Relaxed point defects in MgCdSi2P4 (I-4)

Each is one defect in a periodic cell, named by the atoms that it adds and removes. Nearby atoms may have rearranged, and its site needn't be the most stable one. Unless it was free, the lattice is the bulk crystal's, which may come from another functional.

Cd in place of one P atom (Cd7Mg6P23Si12, charge -3), loosely relaxed in r2SCAN:
48
Lattice="-8.5527 2.8509 -5.1771 -2.8509 8.5527 5.1771 2.8509 8.5527 -5.1771" pbc="T T T"
Cd -5.739 8.52 -7.842
Si -2.849 11.358 -7.8
Cd -5.709 14.227 -7.636
P -4.273 10.139 -6.561
P -7.23 6.919 -6.461
P -7.197 12.481 -6.477
Si -5.689 11.327 -5.264
Mg -8.54 19.901 -5.199
Si -5.837 5.733 -5.137
Mg -2.947 8.634 -5.084
Mg -8.446 14.211 -5.142
P -6.938 9.915 -3.96
P -1.139 9.936 -3.959
P -6.939 4.224 -3.87
P 1.158 7.124 -3.924
P -4.631 7.176 -3.894
P -6.858 15.712 -3.892
Cd -4.513 12.827 -3.807
Cd -2.896 5.706 -2.695
Si -0.035 8.536 -2.654
Si -5.745 8.601 -2.584
Cd -8.495 11.463 -2.611
Cd -2.66 11.453 -2.628
Cd -2.889 17.051 -2.6
Si 0.029 14.22 -2.537
Si -5.717 14.387 -2.446
P -4.253 3.993 -1.35
P -1.458 7.366 -1.35
P -1.381 1.648 -1.308
P -9.913 9.715 -1.294
P -4.234 9.772 -1.328
P -7.025 7.34 -1.207
P -7.205 13.228 -1.215
P -1.316 13.079 -1.146
P -4.328 15.549 -1.099
Mg -5.687 11.492 -0.185
Si -2.832 2.823 -0.042
Mg -0.104 5.711 0.006
Si -8.511 8.53 0.011
Si -2.863 8.548 -0.025
Si -2.853 14.254 -0.017
Mg -5.548 5.65 0.081
P -7.318 10.026 1.205
P -1.668 10.013 1.232
P -4.025 12.795 1.225
P -1.687 4.245 1.302
P -3.94 7.109 1.314
Si -2.859 11.405 2.543

Cd in place of one P atom (Cd7Mg6P23Si12, charge +2, atomic moments summing to 0.5 μB), relaxed in r2SCAN:
48
Lattice="-8.5527 2.8509 -5.1771 -2.8509 8.5527 5.1771 2.8509 8.5527 -5.1771" pbc="T T T"
Cd -5.788 8.441 -7.899
P -4.227 10.059 -6.646
P -7.156 12.54 -6.5
P -7.185 6.906 -6.445
Si -5.767 11.113 -5.482
Si -5.773 5.718 -5.169
Mg -8.538 14.247 -5.202
Mg -2.939 8.603 -5.058
P -6.822 15.645 -3.977
P -6.913 4.242 -3.928
P -4.582 7.117 -3.88
P 1.166 7.168 -3.92
P -6.903 9.949 -3.944
P -1.157 9.956 -3.939
Cd -4.768 12.716 -3.798
Si -5.715 2.83 -2.666
Cd -8.554 11.482 -2.653
Cd -8.601 5.694 -2.649
Cd -2.884 5.681 -2.585
Si -5.739 8.547 -2.624
Si -0.032 8.533 -2.608
Cd -2.592 11.281 -2.373
Si -5.767 14.556 -2.339
P -1.416 1.706 -1.285
P -4.354 3.977 -1.273
P -7.166 7.383 -1.314
P -1.461 7.397 -1.298
P -9.975 9.777 -1.324
P -4.354 9.776 -1.311
P -7.132 13.16 -1.267
P -1.406 13.172 -1.266
P -4.264 15.615 -1.149
Mg -5.46 5.924 -0.236
Si -2.858 2.864 -0.024
Mg -0.081 5.713 -0.016
Si -8.553 8.607 -0.044
Si -2.864 8.616 -0.034
Mg -5.718 11.474 -0.022
Si -2.878 14.3 0.03
P -7.363 10.028 1.206
P -1.703 10.059 1.239
P -1.735 4.312 1.265
P -4.014 7.203 1.292
P -4.04 12.837 1.266
Si -2.847 5.757 2.562
Cd -5.721 8.638 2.571
Si -2.875 11.434 2.583
Mg -2.872 8.558 5.13

Cd in place of one P atom (Cd7Mg6P23Si12, charge -2, atomic moments summing to 0.3 μB), loosely relaxed in r2SCAN:
48
Lattice="-8.5527 2.8509 -5.1771 -2.8509 8.5527 5.1771 2.8509 8.5527 -5.1771" pbc="T T T"
Cd -5.76 8.502 -7.865
Si -2.852 11.364 -7.792
Cd -5.724 14.243 -7.643
P -4.275 10.11 -6.587
P -7.214 6.899 -6.462
P -7.199 12.477 -6.479
Si -5.726 11.268 -5.306
Mg -8.535 19.915 -5.193
Si -5.827 5.714 -5.129
Mg -2.944 8.622 -5.087
Mg -8.455 14.207 -5.149
Mg -2.707 14.143 -5.032
P -1.145 9.943 -3.956
P -6.942 4.237 -3.852
P -4.615 7.15 -3.893
P 1.153 7.138 -3.926
P -6.933 9.87 -3.949
P -6.862 15.71 -3.912
Cd -4.617 12.76 -3.776
Cd -2.884 5.696 -2.668
Si -0.035 8.541 -2.652
Cd -2.6 11.548 -2.67
Si -5.731 8.564 -2.569
Cd -8.472 11.469 -2.632
Cd -2.881 17.09 -2.595
Si -5.744 14.41 -2.438
P -4.228 9.786 -1.366
P -1.377 1.656 -1.3
P -4.259 3.991 -1.327
P -1.448 7.366 -1.335
P -9.897 9.751 -1.303
P -7.033 7.323 -1.178
P -7.193 13.208 -1.212
P -1.286 13.123 -1.145
P -4.319 15.558 -1.123
Mg -5.685 11.469 -0.158
Si -2.827 2.825 -0.034
Mg -0.093 5.688 -0.009
Si -8.514 8.543 0.006
Si -2.864 8.566 -0.043
Si -2.85 14.273 -0.02
P -7.331 10.035 1.21
P -1.671 10.009 1.233
P -4.018 12.804 1.221
P -1.692 4.261 1.306
P -3.959 7.13 1.306
Si -2.855 11.399 2.545
Si -2.805 5.718 2.629

Cd in place of one Si atom (Cd7Mg6P24Si11, charge -2), relaxed in r2SCAN:
48
Lattice="-8.5527 2.8509 -5.1771 -2.8509 8.5527 5.1771 2.8509 8.5527 -5.1771" pbc="T T T"
Mg -5.704 11.394 -10.313
Cd -5.633 8.441 -7.789
Si -2.852 11.34 -7.744
Cd -5.769 14.283 -7.67
P -4.211 10.092 -6.468
P -7.136 6.852 -6.406
P -7.127 12.513 -6.4
Mg -8.542 8.568 -5.183
Si -5.601 11.326 -5.223
Si -5.773 5.6 -5.102
Mg -2.814 8.543 -5.045
P -6.997 15.721 -4.158
P -4.41 12.732 -4.083
P -4.592 7.116 -3.878
P -6.853 9.966 -3.924
P -6.953 4.235 -3.762
P 1.247 7.111 -3.798
P -1.098 9.982 -3.845
Cd -2.836 5.695 -2.64
Si 0.047 8.535 -2.572
Si -5.73 8.556 -2.588
Cd -2.869 11.41 -2.641
Cd -8.532 11.471 -2.633
Cd -5.7 14.273 -2.583
Cd -2.857 17.094 -2.555
P -10.031 9.827 -1.385
P -1.371 1.674 -1.279
P -4.246 3.989 -1.311
P -7.146 7.435 -1.264
P -1.417 7.385 -1.29
P -4.309 9.754 -1.286
P -1.459 13.13 -1.335
P -7.235 12.968 -1.095
P -4.182 15.565 -1.082
Mg -5.708 5.679 -0.098
Si -8.663 8.616 -0.07
Mg -0.047 11.424 -0.14
Si -2.82 2.845 -0.008
Si -2.868 8.576 -0.03
Si -2.794 14.33 0.032
Mg -5.734 11.396 0.067
P -4.054 7.123 1.21
P -1.684 10.029 1.222
P -1.684 4.32 1.271
P -7.421 9.95 1.273
P -3.97 12.817 1.259
Si -2.889 5.738 2.554
Si -2.826 11.416 2.591

Cd in place of one Si atom (Cd7Mg6P24Si11, charge -1, atomic moments summing to 0.5 μB), relaxed in r2SCAN:
48
Lattice="-8.5527 2.8509 -5.1771 -2.8509 8.5527 5.1771 2.8509 8.5527 -5.1771" pbc="T T T"
Mg -5.708 11.4 -10.302
Cd -5.616 8.424 -7.753
Si -2.85 11.346 -7.744
Cd -5.768 14.286 -7.693
P -7.131 6.847 -6.401
P -4.201 10.106 -6.447
P -7.13 12.52 -6.427
Mg -8.544 8.566 -5.182
Si -5.639 11.323 -5.239
Si -5.772 5.601 -5.09
Mg -2.816 8.526 -5.04
P -6.994 15.7 -4.201
P -4.426 12.779 -4.146
P -4.584 7.108 -3.873
P -6.864 9.975 -3.92
P -6.951 4.231 -3.762
P 1.258 7.103 -3.786
P -1.114 9.98 -3.846
Cd -2.834 5.692 -2.624
Si 0.035 8.528 -2.571
Si -5.718 8.569 -2.603
Cd -2.891 11.439 -2.633
Cd -8.55 11.457 -2.622
Cd -5.696 14.273 -2.534
P -10.043 9.817 -1.361
P -1.372 1.674 -1.266
P -4.247 3.982 -1.304
P -7.141 7.439 -1.297
P -1.417 7.383 -1.284
P -4.309 9.764 -1.291
P -1.456 13.128 -1.321
P -7.248 12.961 -1.102
P -4.148 15.575 -1.097
Mg -5.682 5.72 -0.141
Si -8.624 8.621 -0.088
Mg -0.074 11.367 -0.147
Si -2.823 2.843 -0.001
Si -2.867 8.577 -0.034
Mg -5.73 11.393 0.068
Si -2.793 14.319 0.058
P -4.053 7.126 1.208
P -1.696 10.018 1.24
P -1.69 4.321 1.271
P -7.416 9.948 1.279
P -3.975 12.813 1.267
Si -2.886 5.738 2.553
Cd -5.679 8.56 2.611
Si -2.831 11.415 2.604

P in place of one Si atom (Cd12Mg12P49Si23, charge +1), relaxed in r2SCAN:
96
Lattice="-5.7018 5.7018 -10.3542 -8.5527 -8.5527 -5.1771 -8.5527 8.5527 5.1771" pbc="T T T"
P -12.581 -1.436 -14.268
Cd -14.221 0.025 -12.947
P -12.847 -4.003 -11.61
P -18.512 1.69 -11.612
P -12.802 1.698 -11.618
P -14.252 -2.852 -10.356
Mg -11.393 0.014 -10.372
Si -8.552 2.849 -10.365
Si -14.251 2.868 -10.353
Mg -17.112 0.009 -10.338
Mg -17.119 5.702 -10.329
P -9.708 -4.298 -9.095
P -13.096 -1.449 -9.102
P -15.425 1.412 -9.09
P -9.719 1.41 -9.082
P -13.08 4.314 -9.085
P -7.372 4.292 -9.09
P -15.416 7.117 -9.095
P -18.813 4.292 -9.038
P -9.696 7.123 -9.041
Cd -11.378 -2.881 -7.764
Si -14.287 -0.008 -7.777
Si -8.553 -0.002 -7.773
Cd -5.729 2.829 -7.77
Cd -17.098 2.855 -7.756
Cd -11.401 2.861 -7.786
Si -19.962 5.744 -7.758
Si -14.251 5.717 -7.771
Si -8.542 5.669 -7.762
Cd -17.093 8.56 -7.777
Cd -11.407 8.566 -7.753
P -9.956 -6.868 -6.456
P -9.964 -1.178 -6.467
P -12.836 1.145 -6.501
P -15.652 4.538 -6.459
P -12.842 6.875 -6.452
P -15.653 10.235 -6.451
P -15.662 -1.175 -6.444
P -7.15 1.157 -6.442
P -9.954 4.528 -6.443
P -18.544 6.884 -6.449
P -7.103 6.855 -6.432
Si -11.38 -5.702 -5.163
Mg -14.251 -2.85 -5.16
Mg -8.55 -2.849 -5.176
Si -11.405 -0.01 -5.19
Si -5.698 -0.009 -5.176
Mg -19.939 2.843 -5.167
Mg -14.246 2.839 -5.207
Mg -8.56 2.838 -5.191
Si -17.095 5.705 -5.184
Si -11.41 5.699 -5.179
Mg -14.251 8.553 -5.176
Si -11.413 11.41 -5.166
P -10.223 -4.257 -3.878
P -12.568 -1.443 -3.903
P -6.871 -1.442 -3.898
P -15.922 1.446 -3.911
P -10.24 1.439 -3.914
P -4.522 1.447 -3.915
P -12.576 4.246 -3.913
P -6.852 4.298 -3.924
P -15.933 7.146 -3.905
P -10.245 7.154 -3.914
P -12.581 9.969 -3.888
Si -11.406 -2.844 -2.576
Si -5.691 -2.844 -2.59
Cd -14.248 0.005 -2.588
Cd -8.558 -0.001 -2.592
Cd -2.842 -0.003 -2.592
Si -17.096 2.848 -2.594
Si -11.403 2.846 -2.594
Si -5.655 2.863 -2.595
Cd -14.25 5.699 -2.596
Cd -8.573 5.736 -2.588
Si -11.405 8.559 -2.583
P -10.003 -1.672 -1.263
P -4.293 -1.669 -1.273
P -12.804 1.682 -1.266
P -7.1 1.708 -1.31
P -15.701 4.027 -1.281
P -9.984 4.026 -1.3
P -4.28 4.025 -1.257
P -12.806 7.38 -1.276
P -9.989 9.721 -1.277
Mg -17.101 0 -0.02
Mg -5.689 0.023 0
Si -14.254 2.862 -0.009
Si -8.545 2.862 -0.012
Mg -11.4 5.696 -0.006
Si -8.554 8.555 0.009
P -13.084 4.294 1.273
P -7.383 4.297 1.271
P -9.723 7.103 1.27
Si -8.548 5.705 2.588
P -7.14 6.872 3.9

Si in place of one Mg atom (Cd12Mg11P48Si25, charge +2), relaxed in r2SCAN:
96
Lattice="-5.7018 5.7018 -10.3542 -8.5527 -8.5527 -5.1771 -8.5527 8.5527 5.1771" pbc="T T T"
P -12.741 -1.561 -14.29
Cd -14.284 0.013 -12.865
P -12.842 -4.055 -11.56
P -12.804 1.657 -11.584
P -18.608 1.759 -11.621
Si -8.495 2.877 -10.409
Mg -11.365 0.039 -10.271
Si -14.273 2.833 -10.333
Mg -17.095 5.698 -10.324
Mg -11.414 5.677 -10.32
Si -5.707 5.693 -10.337
P -15.437 1.387 -9.073
P -13.103 4.277 -9.067
P -7.228 4.391 -9.121
P -15.416 7.11 -9.057
P -9.746 -4.359 -9.037
P -13.062 -1.407 -9.04
P -9.631 1.489 -9.049
P -18.801 4.305 -9.037
P -9.725 7.082 -9.025
Cd -11.405 2.86 -7.763
Si -14.262 5.686 -7.751
Cd -11.387 -2.855 -7.736
Si -14.259 -0.01 -7.748
Si -8.533 0.004 -7.749
Cd -17.1 2.829 -7.749
Cd -5.679 2.81 -7.711
Si -20.018 5.636 -7.718
Si -8.497 5.749 -7.716
Cd -17.126 8.5 -7.748
Cd -11.434 8.548 -7.73
P -12.841 1.173 -6.456
P -9.897 4.496 -6.456
P -15.65 10.218 -6.473
P -9.856 -7.038 -6.38
P -15.646 -1.201 -6.439
P -9.955 -1.157 -6.442
P -7.144 1.166 -6.415
P -15.682 4.525 -6.44
P -12.837 6.833 -6.44
P -18.614 6.86 -6.423
P -7.143 6.897 -6.362
Mg -8.563 -2.849 -5.169
Si -11.407 0.007 -5.17
Si -5.695 -0.025 -5.158
Mg -14.245 2.853 -5.194
Si -17.148 5.657 -5.161
Si -11.367 5.676 -5.184
Mg -14.262 8.51 -5.188
Mg -8.619 8.604 -5.163
Mg -8.54 2.834 -5.107
Si -5.7 5.7 -5.105
Si -11.459 11.455 -5.096
P -10.227 -4.264 -3.861
P -12.584 -1.461 -3.917
P -6.879 -1.458 -3.88
P -15.925 1.407 -3.945
P -10.239 1.424 -3.867
P -4.529 1.421 -3.878
P -12.553 4.238 -3.911
P -15.971 7.128 -3.916
P -10.235 7.135 -3.902
P -12.607 9.94 -3.9
P -6.855 4.246 -3.838
Si -5.725 -2.884 -2.574
Si -11.425 -2.836 -2.567
Cd -14.232 0.012 -2.63
Cd -2.87 -0.05 -2.613
Si -17.049 2.789 -2.598
Si -11.406 2.839 -2.569
Cd -14.252 5.697 -2.635
Cd -8.57 5.698 -2.568
Si -11.413 8.527 -2.586
Cd -8.543 -0.001 -2.548
Si -5.685 2.82 -2.547
P -10.004 -1.688 -1.254
P -4.301 -1.693 -1.27
P -12.821 1.649 -1.257
P -4.189 3.92 -1.264
P -15.714 4.015 -1.293
P -10.008 4.014 -1.25
P -12.825 7.354 -1.271
P -10.007 9.703 -1.286
P -7.1 1.684 -1.215
Si -14.324 2.795 -0.05
Si -8.555 2.874 0.038
Mg -11.482 5.623 0.014
Mg -5.65 5.647 -0.043
Si -8.562 8.522 -0.031
Mg -11.406 11.361 0.015
Si -2.806 2.782 0.097
P -9.771 7.091 1.222
P -13.174 4.179 1.312
P -7.361 4.338 1.301
Si -8.613 5.739 2.568
P -7.264 7.019 3.967

Si in place of one Cd atom (Cd11Mg12P48Si25, charge +2), relaxed in r2SCAN:
96
Lattice="-5.7018 5.7018 -10.3542 -8.5527 -8.5527 -5.1771 -8.5527 8.5527 5.1771" pbc="T T T"
P -12.739 -1.31 -14.166
Si -14.254 -0.004 -12.938
P -15.568 -1.52 -11.722
P -12.948 1.522 -11.719
P -12.835 -4.025 -11.609
P -18.507 1.675 -11.598
Si -8.575 2.831 -10.361
Si -14.195 -2.795 -10.333
Mg -11.38 -0.013 -10.325
Si -14.307 2.797 -10.319
Si -19.974 2.87 -10.348
Mg -17.122 5.721 -10.333
P -9.719 -4.301 -9.108
P -9.725 1.408 -9.06
P -13.053 4.238 -9.099
P -7.386 4.295 -9.106
P -18.871 4.38 -9.082
P -15.401 7.089 -9.094
P -9.736 7.114 -9.113
P -13.055 -1.379 -9.037
P -15.458 1.398 -9.015
Cd -11.369 -2.858 -7.767
Si -8.544 -0.008 -7.76
Cd -5.722 2.835 -7.771
Cd -17.165 2.909 -7.755
Si -14.238 5.67 -7.788
Si -8.517 5.755 -7.832
Cd -17.079 8.539 -7.784
Cd -11.409 8.565 -7.766
Si -14.246 0.006 -7.714
Cd -11.349 2.879 -7.712
Si -20.018 5.743 -7.699
P -9.956 -6.915 -6.504
P -15.66 4.534 -6.464
P -12.824 6.845 -6.479
P -18.55 6.892 -6.453
P -15.669 10.232 -6.452
P -15.649 -1.177 -6.41
P -9.947 -1.179 -6.443
P -12.821 1.173 -6.415
P -7.155 1.17 -6.435
P -9.851 4.598 -6.427
Mg -8.53 -2.841 -5.197
Si -11.375 -0.013 -5.158
Si -5.703 0.002 -5.176
Mg -14.254 2.859 -5.178
Si -17.099 5.704 -5.186
Si -11.374 5.711 -5.181
Mg -14.238 8.54 -5.208
Mg -14.239 -2.863 -5.149
Mg -8.533 2.853 -5.134
Mg -8.568 8.569 -5.13
P -12.48 -1.528 -3.899
P -6.89 -1.445 -3.899
P -15.918 1.43 -3.911
P -10.243 1.447 -3.871
P -4.538 1.449 -3.9
P -12.553 4.258 -3.922
P -6.85 4.314 -3.904
P -10.231 7.144 -3.885
P -15.935 7.161 -3.925
P -12.578 9.964 -3.91
P -10.075 -4.402 -3.8
Si -5.742 -2.915 -2.656
Cd -2.916 -0.054 -2.605
Cd -14.218 -0.048 -2.627
Cd -8.537 0.026 -2.572
Si -17.103 2.839 -2.623
Si -11.427 2.856 -2.564
Si -5.664 2.887 -2.584
Cd -14.236 5.727 -2.635
Cd -8.555 5.706 -2.556
Si -11.405 8.565 -2.586
Si -11.341 -2.889 -2.509
P -4.381 -1.765 -1.275
P -12.858 1.667 -1.256
P -7.089 1.723 -1.281
P -10.007 4.019 -1.259
P -15.717 4.053 -1.329
P -12.814 7.389 -1.275
P -9.999 9.731 -1.279
P -9.975 -1.672 -1.234
P -4.239 4.038 -1.24
Mg -5.725 -0.008 -0.038
Si -2.802 2.787 -0.021
Si -14.312 2.9 -0.032
Si -8.548 2.858 0.004
Mg -11.407 5.712 -0.011
Si -8.56 8.559 0.005
Mg -11.403 11.389 0.004
P -13.088 4.265 1.245
P -7.39 4.304 1.281
P -9.738 7.11 1.273
Si -8.569 5.709 2.586
P -7.142 6.875 3.885
Mg -8.572 8.531 5.138

Mg in place of one Si atom (Cd12Mg13P48Si23, charge -2), relaxed in r2SCAN:
96
Lattice="-5.7018 5.7018 -10.3542 -8.5527 -8.5527 -5.1771 -8.5527 8.5527 5.1771" pbc="T T T"
P -12.569 -1.455 -14.242
Cd -14.25 -0.005 -12.907
P -12.803 -4.13 -11.718
P -18.519 1.693 -11.671
P -12.829 1.703 -11.615
Si -14.156 -2.922 -10.387
Mg -17.078 0.019 -10.407
Mg -11.416 -0.05 -10.398
Si -14.333 2.888 -10.385
Si -8.585 2.818 -10.33
Mg -11.406 5.687 -10.289
Mg -5.707 5.692 -10.333
P -12.992 -1.527 -9.204
P -15.503 1.491 -9.21
P -9.713 -4.316 -9.057
P -9.752 1.374 -9.069
P -18.779 4.276 -9.102
P -13.099 4.274 -9.08
P -7.403 4.272 -9.085
P -15.418 7.073 -9.066
P -9.705 7.102 -9.06
Cd -11.397 -2.836 -7.781
Mg -14.257 -0.021 -7.752
Si -8.564 -0.022 -7.75
Cd -17.091 2.82 -7.796
Cd -5.702 2.783 -7.849
Si -19.947 5.659 -7.781
Cd -17.097 8.531 -7.773
Cd -11.42 2.835 -7.719
Si -14.251 5.658 -7.746
Si -8.53 5.697 -7.745
Cd -11.41 8.522 -7.743
P -7.139 1.161 -6.458
P -18.521 6.826 -6.48
P -9.963 -6.861 -6.409
P -9.955 -1.163 -6.41
P -15.644 4.481 -6.417
P -9.944 4.532 -6.449
P -12.847 6.835 -6.43
P -7.101 6.822 -6.439
P -15.679 10.205 -6.411
P -15.77 -1.268 -6.293
P -12.749 1.249 -6.31
Mg -8.556 -2.85 -5.161
Si -5.68 0.013 -5.172
Mg -8.528 2.863 -5.171
Si -17.097 5.664 -5.174
Si -11.38 5.692 -5.151
Mg -14.26 8.51 -5.175
Si -11.397 11.388 -5.195
Si -11.408 -5.682 -5.15
Si -11.348 0.094 -5.128
Mg -14.217 2.818 -5.099
P -10.23 -4.253 -3.875
P -12.541 -1.413 -3.921
P -6.847 -1.443 -3.913
P -15.973 1.402 -3.886
P -4.528 1.457 -3.873
P -6.851 4.255 -3.904
P -15.944 7.123 -3.892
P -10.191 7.144 -3.91
P -12.546 9.905 -3.949
P -10.147 1.475 -3.827
P -12.548 4.279 -3.843
Si -5.714 -2.859 -2.575
Si -11.401 -2.811 -2.598
Cd -14.257 -0.021 -2.607
Cd -8.462 0.045 -2.578
Si -17.101 2.827 -2.574
Si -11.378 2.851 -2.552
Si -5.694 2.876 -2.561
Cd -14.257 5.706 -2.556
Si -11.367 8.544 -2.589
Cd -2.905 0.019 -2.493
Cd -8.535 5.694 -2.541
P -9.972 -1.604 -1.358
P -12.815 1.672 -1.269
P -15.702 4.009 -1.254
P -12.79 7.392 -1.267
P -4.331 -1.704 -1.228
P -7.059 1.697 -1.21
P -9.992 4.01 -1.23
P -4.291 4.049 -1.24
P -9.989 9.703 -1.247
Mg -11.397 -0.015 -0.016
Si -14.253 2.837 0.013
Si -8.549 2.838 0.038
Mg -11.404 5.698 0.025
Mg -11.388 11.389 0.001
Mg -5.735 5.709 0.069
Si -8.611 8.456 0.062
P -13.088 4.286 1.288
P -7.407 4.265 1.339
P -9.822 7.107 1.393
Si -8.59 5.688 2.625
P -7.161 6.859 3.916
